Relaxed crystal structures

CaLaCrO4 (Cmc21), relaxed in r2SCAN+U:
{"group": "Cmc2_1", "cell": {"a": 5.395, "b": 12.071, "c": 5.491}, "sites": [["Cr", "4a", 0, 0.2483, 0], ["La", "4a", 0, 0.6101, 0.0087], ["Ca", "4a", 0, 0.8938, 0.984], ["O", "4a", 0, 0.418, 0.9639], ["O", "4a", 0, 0.0815, 0.0465], ["O", "8b", 0.2528, 0.2628, 0.2463]]}

La2CrO2I4 (P21/m), relaxed in r2SCAN+U:
{"group": "P2_1/m", "cell": {"a": 8.353, "b": 4.098, "c": 16.295, "beta": 90.17}, "sites": [["La", "2e", 0.1265, 0.75, 0.0731], ["La", "2e", 0.6243, 0.75, 0.074], ["Cr", "2e", 0.8736, 0.25, 0.407], ["O", "2e", 0.1253, 0.25, -0.0009], ["O", "2e", 0.6247, 0.25, 0.0002], ["I", "2e", 0.8765, 0.25, 0.1902], ["I", "2e", 0.3756, 0.25, 0.1906], ["I", "2e", 0.1022, 0.75, 0.3979], ["I", "2e", 0.6509, 0.75, 0.4007]]}

La2CrOI6 (P21/m), relaxed in r2SCAN+U:
{"group": "P2_1/m", "cell": {"a": 13.461, "b": 4.126, "c": 17.801, "beta": 91.37}, "sites": [["La", "2e", 0.9582, 0.75, 0.0845], ["La", "2e", 0.7357, 0.25, -0.032], ["Cr", "2e", 0.0197, 0.25, 0.3953], ["O", "2e", 0.9132, 0.25, 0.014], ["I", "2e", 0.1526, 0.25, 0.1433], ["I", "2e", 0.903, 0.25, 0.2236], ["I", "2e", 0.7108, 0.75, 0.1027], ["I", "2e", 0.57, 0.75, 0.9034], ["I", "2e", 0.8899, 0.75, 0.4342], ["I", "2e", 0.1458, 0.75, 0.3535]]}

La2CrO2Br4 (P-1), relaxed in r2SCAN+U:
{"group": "P-1", "cell": {"a": 12.783, "b": 4.061, "c": 10.998, "alpha": 89.48, "beta": 120.55, "gamma": 91.42}, "sites": [["La", "2i", 0.1418, 0.7616, 0.0826], ["La", "2i", 0.0933, 0.256, 0.7607], ["Cr", "2i", 0.3717, 0.7526, 0.001], ["O", "2i", 0.0604, 0.2558, 0.9577], ["O", "2i", 0.1934, 0.7625, 0.8981], ["Br", "2i", 0.1303, 0.2556, 0.303], ["Br", "2i", 0.3734, 0.3243, 0.1845], ["Br", "2i", 0.3905, 0.2168, 0.8471], ["Br", "2i", 0.1331, 0.7559, 0.575]]}

La2CrO2I4 (P-1), relaxed in r2SCAN+U:
{"group": "P-1", "cell": {"a": 13.381, "b": 4.14, "c": 12.154, "alpha": 89.65, "beta": 110.73, "gamma": 91.16}, "sites": [["La", "2i", 0.1227, 0.7585, 0.0713], ["La", "2i", 0.1402, 0.257, 0.8142], ["Cr", "2i", 0.3663, 0.7532, 0.0071], ["O", "2i", 0.0669, 0.2549, 0.9696], ["O", "2i", 0.2101, 0.7607, 0.9257], ["I", "2i", 0.084, 0.25, 0.278], ["I", "2i", 0.3466, 0.3123, 0.1784], ["I", "2i", 0.4105, 0.2124, 0.8575], ["I", "2i", 0.1624, 0.7548, 0.6156]]}

La2CrO2Br4 (P-1), relaxed in r2SCAN+U:
{"group": "P-1", "cell": {"a": 12.965, "b": 4.094, "c": 8.496, "alpha": 89.2, "beta": 101.13, "gamma": 91.65}, "sites": [["La", "2i", 0.1161, 0.7583, 0.1091], ["La", "2i", 0.1759, 0.267, 0.7568], ["Cr", "2i", 0.374, 0.7643, 0.0147], ["O", "2i", 0.0751, 0.2564, 0.9657], ["O", "2i", 0.2271, 0.7688, 0.9021], ["Br", "2i", 0.0171, 0.2494, 0.3349], ["Br", "2i", 0.3231, 0.3044, 0.202], ["Br", "2i", 0.4332, 0.2143, 0.8229], ["Br", "2i", 0.2385, 0.7736, 0.5122]]}

La2CrO2Br4 (P21), relaxed in r2SCAN+U:
{"group": "P2_1", "cell": {"a": 12.964, "b": 4.088, "c": 8.503, "beta": 101.18}, "sites": [["La", "2a", 0.1161, 0.752, 0.1094], ["La", "2a", 0.1759, 0.25, 0.7573], ["Cr", "2a", 0.3741, 0.7355, 0.0159], ["O", "2a", 0.075, 0.2512, 0.9657], ["O", "2a", 0.2275, 0.7498, 0.903], ["Br", "2a", 0.0172, 0.251, 0.335], ["Br", "2a", 0.3224, 0.2721, 0.202], ["Br", "2a", 0.4325, 0.1916, 0.825], ["Br", "2a", 0.2387, 0.7511, 0.5133]]}

La2CrO2Cl4 (P-1), relaxed in r2SCAN+U:
{"group": "P-1", "cell": {"a": 12.624, "b": 4.043, "c": 7.954, "alpha": 89.08, "beta": 103.28, "gamma": 92.14}, "sites": [["La", "2i", 0.1221, 0.7605, 0.1193], ["La", "2i", 0.171, 0.2707, 0.7355], ["Cr", "2i", 0.3795, 0.7713, 0.0195], ["O", "2i", 0.0753, 0.258, 0.9621], ["O", "2i", 0.2271, 0.775, 0.8939], ["Cl", "2i", 0.0208, 0.2517, 0.3439], ["Cl", "2i", 0.3294, 0.3262, 0.1983], ["Cl", "2i", 0.4289, 0.2068, 0.8268], ["Cl", "2i", 0.2369, 0.7802, 0.5005]]}

La2CrO2I4 (C2/m), relaxed in r2SCAN+U:
{"group": "C2/m", "cell": {"a": 20.032, "b": 4.095, "c": 15.516, "beta": 122.13}, "sites": [["La", "4i", 0.1572, 0, 0.9421], ["La", "4i", 0.3151, 0, 0.8351], ["Cr", "2a", 0, 0, 0], ["Cr", "2d", 0, 0.5, 0.5], ["O", "4i", 0.1195, 0, 0.0676], ["O", "4i", 0.2896, 0, 0.9722], ["I", "4i", 0.0671, 0, 0.4517], ["I", "4i", 0.211, 0, 0.3422], ["I", "4i", 0.3501, 0, 0.2392], ["I", "4i", 0.4916, 0, 0.8538]]}

La2CrO2Br4 (P21/m), relaxed in r2SCAN+U:
{"group": "P2_1/m", "cell": {"a": 8.215, "b": 3.955, "c": 14.598, "beta": 90.16}, "sites": [["La", "2e", 0.1278, 0.75, 0.0845], ["La", "2e", 0.623, 0.75, 0.0866], ["Cr", "2e", 0.8694, 0.25, 0.4033], ["O", "2e", 0.1257, 0.25, -0.0021], ["O", "2e", 0.6243, 0.25, 0.0003], ["Br", "2e", 0.8771, 0.25, 0.1956], ["Br", "2e", 0.3747, 0.25, 0.1972], ["Br", "2e", 0.0827, 0.75, 0.3964], ["Br", "2e", 0.6654, 0.75, 0.3992]]}

La4Cr3O6I6 (Pm), relaxed in r2SCAN+U:
{"group": "Pm", "cell": {"a": 12.234, "b": 4.096, "c": 10.345, "beta": 112.86}, "sites": [["La", "1a", 0.701, 0, 0.8641], ["La", "1b", 0.2871, 0.5, 0.14], ["La", "1b", 0.6144, 0.5, 0.1164], ["La", "1a", 0.3546, 0, 0.8746], ["Cr", "1b", 0.9171, 0.5, 0.0381], ["Cr", "1a", 0.0655, 0, 0.9927], ["Cr", "1b", 0.0281, 0.5, 0.3691], ["O", "1a", 0.9088, 0, 0.0084], ["O", "1b", 0.0786, 0.5, 1.0358], ["O", "1b", 0.7424, 0.5, -0.0017], ["O", "1a", 0.2404, 0, 1.0215], ["O", "1a", 0.5711, 0, -0.002], ["O", "1b", 0.4026, 0.5, 0.0028], ["I", "1a", 0.8683, 0, 0.3558], ["I", "1a", 0.1851, 0, 0.3686], ["I", "1a", 0.5229, 0, 0.3334], ["I", "1b", 0.1273, 0.5, 0.6829], ["I", "1b", 0.7998, 0.5, 0.6834], ["I", "1b", 0.4608, 0.5, 0.6773]]}

La4Cr2O4I9 (C2/m), relaxed in r2SCAN+U:
{"group": "C2/m", "cell": {"a": 37.337, "b": 4.099, "c": 8.368, "beta": 96.51}, "sites": [["La", "4i", 0.2821, 0, 0.1427], ["La", "4i", 0.2825, 0, 0.64], ["Cr", "4i", 0.0747, 0, 0.0367], ["O", "4i", 0.2499, 0, 0.3752], ["O", "4i", 0.2505, 0, 0.875], ["I", "2a", 0, 0, 0], ["I", "4i", 0.1667, 0, 0.0824], ["I", "4i", 0.1666, 0, 0.5833], ["I", "4i", 0.4199, 0, 0.1828], ["I", "4i", 0.4196, 0, 0.7381]]}
